Relaxed structures: Fm-3m NaBr(100) on Pnma CsPbBr3(010)

4 cells of NaBr(100) on 1 of CsPbBr3(010), with [01-1] along [001]; the film is strained by +1.2% and −4.7% in the plane and +0.8% along its normal. The learned potential PET-MAD placed the film on the substrate, for up to three pairs of terminations. DFT then relaxed up to 6 Å on each side of the interface, with the rest of the substrate held and the rest of the film rigid, and the same atoms of each slab alone.

The interface (52 Br, 8 Cs, 28 Na and 8 Pb atoms), relaxed in r2SCAN+rVV10:
96
Lattice="7.9385 0 0 0 8.429 0 0 0 56" pbc="T T F"
Br 0.334 0.029 7.16
Br 3.622 4.257 7.165
Cs 7.91 3.66 7.447
Cs 4.011 7.874 7.447
Br 5.485 1.664 9.766
Br 6.424 5.88 9.769
Pb 3.96 4.213 10.087
Pb 0.011 8.424 10.083
Br 1.503 2.573 10.556
Br 2.468 6.785 10.556
Cs 3.791 0.582 13.118
Br 4.482 4.184 13.118
Cs 0.179 4.796 13.118
Br 7.426 8.398 13.118
Br 1.507 2.561 15.649
Br 2.463 6.776 15.649
Pb 0 0 16.058
Pb 3.969 4.215 16.058
Br 5.476 1.653 16.466
Br 6.432 5.868 16.466
Br 0.513 0.031 18.997
Cs 7.76 3.633 18.997
Br 3.457 4.245 18.997
Cs 4.148 7.847 18.997
Br 5.476 1.653 21.528
Br 6.432 5.868 21.528
Pb 0 0 21.936
Pb 3.969 4.215 21.936
Br 1.507 2.561 22.344
Br 2.463 6.776 22.344
Br 4.411 4.207 24.886
Br 7.501 8.421 24.885
Cs 3.775 0.518 24.966
Cs 0.201 4.731 24.969
Br 1.638 2.546 27.635
Br 2.344 6.761 27.628
Pb 7.896 0.112 27.809
Pb 4.022 4.328 27.809
Br 5.518 1.798 27.997
Br 6.4 6.008 27.999
Br 0.02 0.028 30.902
Na 2.009 2.121 30.876
Na 5.937 2.11 30.948
Br 3.965 4.243 30.902
Na 1.976 6.336 30.883
Na 5.987 6.324 30.949
Br 0.023 4.196 31.016
Br 3.963 8.409 31.015
Br 2 2.109 33.91
Br 5.958 2.11 33.919
Na 0.015 4.211 33.912
Br 1.988 6.324 33.911
Br 5.968 6.324 33.919
Na 3.973 8.426 33.912
Na 0.015 0.009 33.955
Na 3.973 4.223 33.955
Br 0.009 0.003 36.894
Br 3.979 0.003 36.894
Na 1.994 2.11 36.894
Na 5.963 2.11 36.894
Br 0.009 4.217 36.894
Br 3.979 4.217 36.894
Na 1.994 6.324 36.894
Na 5.963 6.324 36.894
Na 0.009 0.003 39.863
Na 3.979 0.003 39.863
Br 1.994 2.11 39.863
Br 5.963 2.11 39.863
Na 0.009 4.217 39.863
Na 3.979 4.217 39.863
Br 1.994 6.324 39.863
Br 5.963 6.324 39.863
Br 0.009 0.003 42.832
Br 3.979 0.003 42.832
Na 1.994 2.11 42.832
Na 5.963 2.11 42.832
Br 0.009 4.217 42.832
Br 3.979 4.217 42.832
Na 1.994 6.324 42.832
Na 5.963 6.324 42.832
Na 0.018 0.005 45.821
Na 3.987 0.005 45.821
Br 1.996 2.108 45.781
Br 5.966 2.108 45.781
Na 0.018 4.219 45.821
Na 3.987 4.219 45.821
Br 1.996 6.322 45.781
Br 5.966 6.322 45.781
Na 1.999 2.108 48.695
Na 5.968 2.108 48.695
Na 1.999 6.322 48.695
Na 5.968 6.322 48.695
Br 0.013 4.213 48.836
Br 3.982 4.213 48.836
Br 0.013 8.428 48.836
Br 3.982 8.428 48.836

The strained slab of Fm-3m NaBr(100) alone (28 Br and 28 Na atoms), relaxed in r2SCAN+rVV10:
56
Lattice="7.9385 0 0 0 8.429 0 0 0 32" pbc="T T F"
Br 0.013 4.203 7.03
Br 3.983 4.203 7.038
Br 0.01 8.419 7.031
Br 3.979 8.418 7.028
Na 1.991 2.096 7.179
Na 5.963 2.098 7.173
Na 1.998 6.314 7.165
Na 5.966 6.313 7.175
Na 0.018 4.205 10.028
Na 3.98 4.21 10.036
Na 0.018 8.42 10.032
Na 3.988 8.422 10.03
Br 2 2.097 10.083
Br 5.969 2.098 10.078
Br 2.004 6.309 10.07
Br 5.97 6.314 10.082
Br 0.012 0 13.03
Br 3.981 0 13.03
Na 1.996 2.108 13.03
Na 5.966 2.108 13.03
Br 0.012 4.215 13.03
Br 3.981 4.215 13.03
Na 1.996 6.322 13.03
Na 5.966 6.322 13.03
Na 0.012 0 15.999
Na 3.981 0 15.999
Br 1.996 2.108 15.999
Br 5.966 2.108 15.999
Na 0.012 4.215 15.999
Na 3.981 4.215 15.999
Br 1.996 6.322 15.999
Br 5.966 6.322 15.999
Br 0.012 0 18.968
Br 3.981 0 18.968
Na 1.996 2.108 18.968
Na 5.966 2.108 18.968
Br 0.012 4.215 18.968
Br 3.981 4.215 18.968
Na 1.996 6.322 18.968
Na 5.966 6.322 18.968
Br 1.999 2.105 21.917
Br 5.968 2.105 21.917
Br 1.999 6.32 21.917
Br 5.968 6.32 21.917
Na 0.02 0.002 21.957
Na 3.989 0.002 21.957
Na 0.02 4.217 21.957
Na 3.989 4.217 21.957
Na 2.001 2.105 24.831
Na 5.97 2.105 24.831
Na 2.001 6.32 24.831
Na 5.97 6.32 24.831
Br 0.015 4.211 24.972
Br 3.985 4.211 24.972
Br 0.015 8.425 24.972
Br 3.985 8.425 24.972

The interface (52 Br, 8 Cs, 28 Na and 8 Pb atoms), relaxed in r2SCAN+rVV10:
96
Lattice="7.9385 0 0 0 8.429 0 0 0 56" pbc="T T F"
Br 1.505 2.503 7.093
Br 2.477 6.724 7.094
Pb 3.928 4.142 7.316
Pb 0.044 8.354 7.316
Br 5.606 1.722 7.875
Br 6.309 5.936 7.881
Br 0.515 0.004 10.142
Br 3.457 4.221 10.146
Cs 7.768 3.653 10.193
Cs 4.153 7.87 10.191
Br 5.476 1.653 12.738
Br 6.432 5.868 12.738
Pb 0 0 13.147
Pb 3.969 4.215 13.147
Br 1.507 2.561 13.555
Br 2.463 6.776 13.555
Cs 3.791 0.582 16.086
Br 4.482 4.184 16.086
Cs 0.179 4.796 16.086
Br 7.426 8.398 16.086
Br 1.507 2.561 18.617
Br 2.463 6.776 18.617
Pb 0 0 19.025
Pb 3.969 4.215 19.025
Br 5.476 1.653 19.433
Br 6.432 5.868 19.433
Br 0.513 0.031 21.964
Cs 7.76 3.633 21.964
Br 3.457 4.245 21.964
Cs 4.148 7.847 21.964
Br 5.487 1.662 24.512
Br 6.444 5.88 24.516
Pb 0.009 0.02 24.956
Pb 3.985 4.234 24.954
Br 1.522 2.569 25.28
Br 2.47 6.784 25.277
Cs 3.903 0.607 27.644
Cs 0.09 4.821 27.649
Br 4.33 4.197 27.883
Br 7.624 8.414 27.887
Na 4.06 4.035 30.82
Na 0.053 8.251 30.818
Br 2.091 1.883 30.893
Br 2.031 6.107 30.889
Br 5.991 1.89 31.004
Br 6.073 6.092 31.002
Na 0.074 3.942 31.312
Na 4.064 8.156 31.308
Br 4.042 4.015 33.945
Br 0.087 8.229 33.945
Na 2.078 1.895 33.969
Na 6.023 1.898 33.989
Na 2.054 6.113 33.967
Na 6.047 6.109 33.99
Br 0.089 3.994 34.09
Br 4.046 8.208 34.088
Br 2.066 1.897 36.98
Br 6.036 1.897 36.98
Na 0.082 4.005 36.98
Na 4.051 4.005 36.98
Br 2.066 6.112 36.98
Br 6.036 6.112 36.98
Na 0.082 8.219 36.98
Na 4.051 8.219 36.98
Na 2.066 1.897 39.949
Na 6.036 1.897 39.949
Br 0.082 4.005 39.949
Br 4.051 4.005 39.949
Na 2.066 6.112 39.949
Na 6.036 6.112 39.949
Br 0.082 8.219 39.949
Br 4.051 8.219 39.949
Br 2.066 1.897 42.918
Br 6.036 1.897 42.918
Na 0.082 4.005 42.918
Na 4.051 4.005 42.918
Br 2.066 6.112 42.918
Br 6.036 6.112 42.918
Na 0.082 8.219 42.918
Na 4.051 8.219 42.918
Na 2.075 1.899 45.906
Na 6.044 1.899 45.906
Br 0.084 4.002 45.867
Br 4.053 4.002 45.867
Na 2.075 6.114 45.906
Na 6.044 6.114 45.906
Br 0.084 8.217 45.867
Br 4.053 8.217 45.867
Na 0.086 4.002 48.781
Na 4.056 4.002 48.781
Na 0.086 8.217 48.781
Na 4.056 8.217 48.781
Br 2.07 1.893 48.921
Br 6.039 1.893 48.921
Br 2.07 6.108 48.921
Br 6.039 6.108 48.921
